Relaxed surfaces of YZr2Li3Mn2N6 (Cm)

Miller indices refer to the conventional cell with roughly a = 5.9 Å, b = 10.2 Å, c = 5.6 Å, beta = 90.3°. A slab's termination, or an adsorbate's site, needn't be the most stable one. Unless it was free, the lattice is the bulk crystal's, which may come from another functional.

A (001) slab (6 Li, 4 Mn, 12 N, 2 Y and 4 Zr atoms), relaxed in r2SCAN with the first 10 atoms held:
28
Lattice="5.8017 0 0 2.88 5.0364 0 0 0 26.2217" pbc="T T F"
N 4.831 1.674 12.064
N 2.048 0.044 12.217
N 7.627 3.281 12.217
Mn 3.97 0.127 13.099
Mn 6.601 1.653 13.099
Li 3.996 3.112 13.122
Li 2.069 3.294 14.293
Li 4.795 4.876 14.293
N 1.142 1.683 15.112
N 6.653 4.88 15.112
Li 4.866 1.613 8.768
Li 1.954 3.307 8.752
Li 4.841 4.982 8.752
N 1.032 1.717 9.633
N 3.927 3.233 9.632
N 6.679 4.993 9.633
Zr 2.933 1.609 10.79
Zr 5.829 3.289 10.79
Y 2.936 4.94 10.858
N 3.921 3.242 15.161
Zr 3.052 1.552 16.212
Zr 5.82 3.158 16.213
Y 2.976 4.871 16.434
N 4.892 1.569 17.562
N 2.067 0.223 17.675
N 7.463 3.353 17.675
Mn 0.983 1.703 18.496
Mn 6.716 5.03 18.497

A (010) slab (9 Li, 6 Mn, 18 N, 3 Y and 6 Zr atoms), relaxed in r2SCAN with the first 14 atoms held:
42
Lattice="5.4724 0 0 0.0545 5.8222 0 0 0 29.0025" pbc="T T F"
N 1.378 0.925 12.707
N 4.31 4.848 12.668
Li 3.455 1.017 12.925
Zr 5.429 2.93 12.862
Mn 2.296 4.722 12.981
Y 5.452 0.006 14.501
N 4.345 1.985 14.501
Li 2.295 2.152 14.501
N 1.252 3.824 14.501
Mn 2.296 4.722 16.022
Li 3.455 1.017 16.077
Zr 5.429 2.93 16.14
N 1.378 0.925 16.295
N 4.31 4.848 16.334
Li 3.334 3.284 6.677
N 4.072 1.692 7.749
N 1.68 3.344 7.915
Zr 5.263 0.101 7.967
Mn 2.373 1.839 8.351
Li 2.462 4.853 9.021
N 1.22 0.872 9.432
Y 5.31 2.892 9.41
N 4.426 4.961 9.471
Mn 2.278 1.882 11.002
Li 3.416 4.075 11.011
Zr 0.091 5.799 11.173
N 4.29 1.928 11.32
N 1.37 3.846 11.316
N 4.29 1.928 17.683
N 1.37 3.846 17.687
Zr 0.091 5.799 17.83
Mn 2.277 1.882 18
Li 3.416 4.075 17.992
N 4.426 4.961 19.531
N 1.22 0.872 19.57
Y 5.31 2.892 19.593
Li 2.462 4.853 19.981
Mn 2.373 1.839 20.652
Zr 5.263 0.101 21.035
N 1.68 3.344 21.087
N 4.072 1.692 21.253
Li 3.334 3.284 22.325

A (001) slab (6 Li, 4 Mn, 12 N, 2 Y and 4 Zr atoms), relaxed in r2SCAN with the first 11 atoms held:
28
Lattice="5.8017 0 0 2.88 5.0364 0 0 0 25.0737" pbc="T T F"
N 4.831 1.674 10.894
N 2.048 0.044 11.047
N 7.627 3.281 11.047
Mn 3.97 0.127 11.929
Mn 6.601 1.653 11.929
Li 3.996 3.112 11.952
Li 2.069 3.294 13.122
Li 4.795 4.876 13.122
N 1.142 1.683 13.941
N 6.653 4.88 13.941
N 3.922 3.24 14.003
Li 1.968 3.294 7.506
Li 4.846 4.963 7.506
N 1.144 1.714 8.487
N 3.897 3.283 8.5
N 6.626 4.894 8.487
Zr 2.974 1.606 9.485
Zr 5.811 3.252 9.485
Y 2.911 4.984 9.571
Zr 2.991 1.595 15.026
Zr 5.812 3.231 15.026
Y 2.916 4.975 15.074
N 2.049 0.004 16.506
N 4.874 1.599 16.489
N 7.661 3.259 16.505
Mn 1.012 1.61 17.311
Li 3.895 3.287 17.344
Mn 6.781 4.956 17.311

A (20-1) slab (12 Li, 8 Mn, 24 N, 4 Y and 8 Zr atoms), relaxed in r2SCAN with the first 22 atoms held:
56
Lattice="7.9941 0 0 -1.6933 7.8127 0 0 0 25.2511" pbc="T T F"
Zr -0.092 2.18 10.699
Y 2.06 4.786 10.734
Zr 4.151 7.441 10.699
N 5.783 1.783 11.027
N -0.271 4.311 11.04
N 2.03 7.165 11.04
Li 3.829 1.334 11.467
Li 5.808 3.788 11.467
Li -1.489 7.648 12.481
Mn 2.258 2.672 12.77
Mn 4.167 5.04 12.77
N 0.253 2.1 13.136
N 2.168 4.699 13.075
N 4.302 7.12 13.136
Y 5.825 1.75 13.294
Zr -0.078 4.404 13.26
Zr 1.98 6.956 13.26
N 3.494 1.275 13.6
N 5.795 4.128 13.6
N -0.139 6.559 13.587
Li 1.579 0.751 14.027
Li 5.901 6.111 14.027
Mn 4.595 0.979 7.967
Mn 6.319 3.116 7.968
N 4.385 2.911 8.068
Y -1.658 7.784 8.076
N 2.53 0.435 8.153
Li 0.266 4.595 8.181
N 6.412 5.25 8.152
Li 1.87 6.581 8.185
Zr 2.208 2.549 8.436
N 2.167 4.7 8.445
Zr 4.278 5.115 8.435
N 0.06 2.343 8.473
N 4.024 7.259 8.473
Li 4.411 2.889 10.07
Mn 2.144 0.105 10.156
Mn 6.652 5.695 10.155
N -1.593 7.732 10.4
N 2.27 2.349 10.572
N 4.486 5.096 10.572
Li 2.321 4.575 15.065
Mn 0.003 2.124 15.261
Mn 4.226 7.359 15.261
N 6.006 1.604 15.642
N 0.048 4.123 15.578
N 2.282 6.892 15.578
Zr 3.629 1.404 15.716
Zr 5.697 3.968 15.716
Y 0.031 6.422 15.901
N 1.54 1.045 16.134
N 5.606 6.086 16.134
N 3.664 3.492 16.237
Li 1.723 3.058 16.809
Li 3.677 5.481 16.809
Li 7.646 0.281 16.892

A (131) slab (15 Li, 10 Mn, 30 N, 5 Y and 10 Zr atoms), relaxed in r2SCAN with the first 19 atoms held:
70
Lattice="7.9941 0 0 -1.6071 7.789 0 0 0 27.2568" pbc="T T F"
Li 4.543 2.581 11.754
Li 6.794 5.202 11.903
Mn 2.349 6.673 12.786
Mn 6.277 1.52 13.02
Li 0.174 3.83 13.064
N 0.282 1.877 13.305
N 4.354 7.129 13.289
N 2.377 4.564 13.475
Zr 2.528 2.108 13.565
Zr 4.699 4.713 13.616
Y -1.217 7.343 13.609
N 4.649 2.49 13.78
N 6.818 5.102 13.953
N 1.114 7.724 14.026
Li 0.778 5.61 14.322
Li 4.636 0.443 14.471
Mn 0.191 1.914 15.354
Mn 2.512 4.55 15.588
Li 4.403 6.86 15.632
Li 6.518 5.668 7.616
Li 3.343 2.716 7.96
Mn 2.004 0.553 8.053
N 3.938 0.862 8.14
Y 6.167 1.378 8.437
N 6.318 3.769 8.381
N 0.276 6.301 8.449
N 2.644 4.378 8.643
Zr 2.54 6.55 8.599
Zr 0.479 3.928 8.677
N 0.54 1.69 8.763
N 4.728 6.769 8.75
Mn 4.669 4.716 8.986
Li -1.434 7.263 9.181
Li 3.784 0.946 10.323
Mn 6.274 3.47 10.43
Mn 0.443 6.398 10.531
N 0.217 4.068 10.743
N 2.421 6.698 10.709
N 6.115 1.461 10.811
Zr 0.604 1.623 11.024
Y 2.552 4.289 11.099
Zr 4.635 7.015 11.059
N -1.215 7.241 11.18
N 4.883 4.681 11.257
N 2.584 2.067 11.379
N 2.215 2.353 15.724
N 4.517 4.902 15.781
N -1.419 7.63 15.957
Zr 6.821 5.014 16.145
Y 4.567 2.606 16.209
Zr 0.862 7.753 16.217
N 0.907 5.575 16.294
N 4.66 0.343 16.506
N 6.899 2.897 16.551
Li 6.628 0.868 16.874
Li 1.889 2.375 17.738
Mn 4.436 4.95 18.049
Mn -1.361 7.335 18.051
N 6.494 5.304 18.306
N 2.292 0.152 18.369
N 4.513 2.784 18.539
Zr 4.554 0.416 18.566
Zr 6.829 2.955 18.649
Y 1.04 5.478 18.636
N 6.817 0.781 18.909
N 3.195 6.147 19.105
N 0.851 3.28 19.208
Li 0.9 1.359 19.666
Li 2.937 3.429 19.662
Li 4.919 6.757 19.835
